Relaxed surfaces of Au7Li (Fm-3m)

Miller indices refer to the conventional cell with roughly a = 8.1 Å. A slab's termination, or an adsorbate's site, needn't be the most stable one. Unless it was free, the lattice is the bulk crystal's, which may come from another functional.

A (111) slab (21 Au and 3 Li atoms), relaxed in r2SCAN with the first 8 atoms held:
24
Lattice="5.7813 0 0 -2.8907 5.0068 0 0 0 26.0211" pbc="T T F"
Au 1.445 0.834 11.83
Au 4.336 0.834 11.83
Au 0 3.338 11.83
Au 2.891 3.338 11.83
Li 0 0 14.191
Au 2.891 0 14.191
Au -1.445 2.503 14.191
Au 1.445 2.503 14.191
Au 0 0 7.121
Au 2.891 0.027 7.113
Au 1.468 2.49 7.113
Au 4.313 2.49 7.113
Li 2.891 1.669 9.398
Au 0 1.672 9.487
Au -1.443 4.171 9.487
Au 1.443 4.171 9.487
Au 0 1.671 16.536
Au 2.891 1.669 16.55
Au -1.443 4.171 16.536
Au 1.443 4.171 16.536
Au 1.445 0.834 18.933
Au 4.337 0.834 18.933
Au 2.891 3.339 18.933
Li 0 3.338 19.176

A (110) slab (28 Au and 4 Li atoms), relaxed in r2SCAN:
32
Lattice="5.7813 0 0 0 8.176 0 0 0 25.7826" pbc="T T F"
Au 1.401 2.081 7.341
Au 4.38 2.081 7.341
Li 0 4.345 8.103
Au 2.891 4.095 8.502
Au 0 8.116 8.514
Au 2.891 8.132 8.62
Au 1.427 6.072 9.822
Au 4.354 6.072 9.822
Au 1.454 1.997 10.134
Au 4.328 1.997 10.134
Au 0 4.108 11.418
Au 2.891 4.135 11.427
Au 0 8.107 11.448
Li 2.891 8.127 11.427
Au 1.454 6.147 12.843
Au 4.327 6.147 12.843
Au 1.437 2.059 12.94
Au 4.345 2.059 12.94
Au 2.891 4.019 14.335
Au 0 0.047 14.356
Au 2.891 0.02 14.365
Li 0 4.039 14.356
Au 1.437 6.085 15.648
Au 4.344 6.085 15.648
Au 1.464 1.984 15.961
Au 4.318 1.984 15.961
Au 0 4.044 17.162
Au 0 0.007 17.281
Au 2.891 4.028 17.269
Li 2.891 0.257 17.679
Au 1.49 6.169 18.441
Au 4.292 6.169 18.441

A (331) slab (42 Au and 6 Li atoms), relaxed in r2SCAN with the first 16 atoms held:
48
Lattice="5.7813 0 0 2.8907 12.6001 0 0 0 24.5364" pbc="T T F"
Au 1.445 2.984 10.861
Au 4.336 2.984 10.861
Au 2.891 9.284 10.861
Au 5.781 9.284 10.861
Au 2.891 5.305 11.799
Li 5.781 5.305 11.799
Au 4.336 11.605 11.799
Au 7.227 11.605 11.799
Au 2.891 1.326 12.737
Au 5.781 1.326 12.737
Au 4.336 7.626 12.737
Au 7.227 7.626 12.737
Au 1.445 3.647 13.675
Au 4.336 3.647 13.675
Li 2.891 9.947 13.675
Au 5.781 9.947 13.675
Au 1.488 6.446 7.227
Au 4.294 6.447 7.227
Au 5.78 0.052 7.331
Au 2.891 0.053 7.381
Li 2.892 8.781 7.567
Au 1.454 2.343 8.011
Au 4.328 2.343 8.01
Au 5.783 8.628 7.965
Au 2.891 4.598 8.86
Au 5.78 4.604 8.94
Au 4.322 10.796 8.884
Au 7.242 10.798 8.886
Li 2.892 0.682 9.917
Au 5.784 0.638 10.011
Au 4.349 6.911 9.994
Au 7.214 6.91 9.993
Au 2.891 5.975 14.523
Au 5.781 6.005 14.625
Au 4.324 12.274 14.559
Au 7.238 12.274 14.557
Li 2.888 2.026 15.706
Au 5.78 2.053 15.677
Au 4.363 8.317 15.679
Au 7.196 8.318 15.68
Au 2.889 10.556 16.44
Au 1.433 4.269 16.55
Au 5.779 10.597 16.528
Au 4.344 4.267 16.55
Au 2.889 6.504 17.213
Au 1.476 0.292 17.288
Au 4.302 0.292 17.287
Li 5.78 6.57 17.435

A (211) slab (49 Au and 7 Li atoms), relaxed in r2SCAN with the first 24 atoms held:
56
Lattice="5.7813 0 0 0 14.1613 0 0 0 25.068" pbc="T T F"
Au 0 4.72 10.448
Au 2.891 4.72 10.448
Li 0 11.801 10.448
Au 2.891 11.801 10.448
Au 1.445 2.36 11.282
Au 4.336 2.36 11.282
Au 1.445 9.441 11.282
Au 4.336 9.441 11.282
Au 0 0 12.117
Au 2.891 0 12.117
Au 0 7.081 12.117
Li 2.891 7.081 12.117
Au 1.445 4.72 12.951
Au 4.336 4.72 12.951
Au 1.445 11.801 12.951
Au 4.336 11.801 12.951
Li 0 2.36 13.786
Au 2.891 2.36 13.786
Au 0 9.441 13.786
Au 2.891 9.441 13.786
Au 1.445 0 14.62
Au 4.336 0 14.62
Au 1.445 7.081 14.62
Au 4.336 7.081 14.62
Li 0 6.917 7.135
Au 2.891 13.867 7.223
Au 2.891 6.832 7.29
Au 0 13.975 7.283
Au 1.436 4.578 7.924
Au 4.346 4.578 7.924
Au 1.404 11.622 7.988
Au 4.378 11.622 7.988
Li 2.891 2.236 8.257
Au 0 2.326 8.628
Au 2.891 9.336 8.569
Au 0 9.344 8.688
Au 1.464 0.069 9.643
Au 4.318 0.069 9.643
Au 1.434 7.102 9.659
Au 4.348 7.102 9.659
Au 0 4.653 15.397
Au 2.891 4.661 15.426
Au 0 11.734 15.39
Li 2.891 11.779 15.44
Au 1.423 2.356 16.393
Au 4.358 2.356 16.393
Au 1.441 9.395 16.404
Au 4.341 9.395 16.404
Au 0 0.04 17.136
Au 2.891 0.069 17.16
Au 2.891 7.164 17.167
Li 0 7.259 17.515
Au 1.505 11.868 17.712
Au 4.276 11.868 17.712
Au 1.405 4.929 17.818
Au 4.376 4.929 17.818
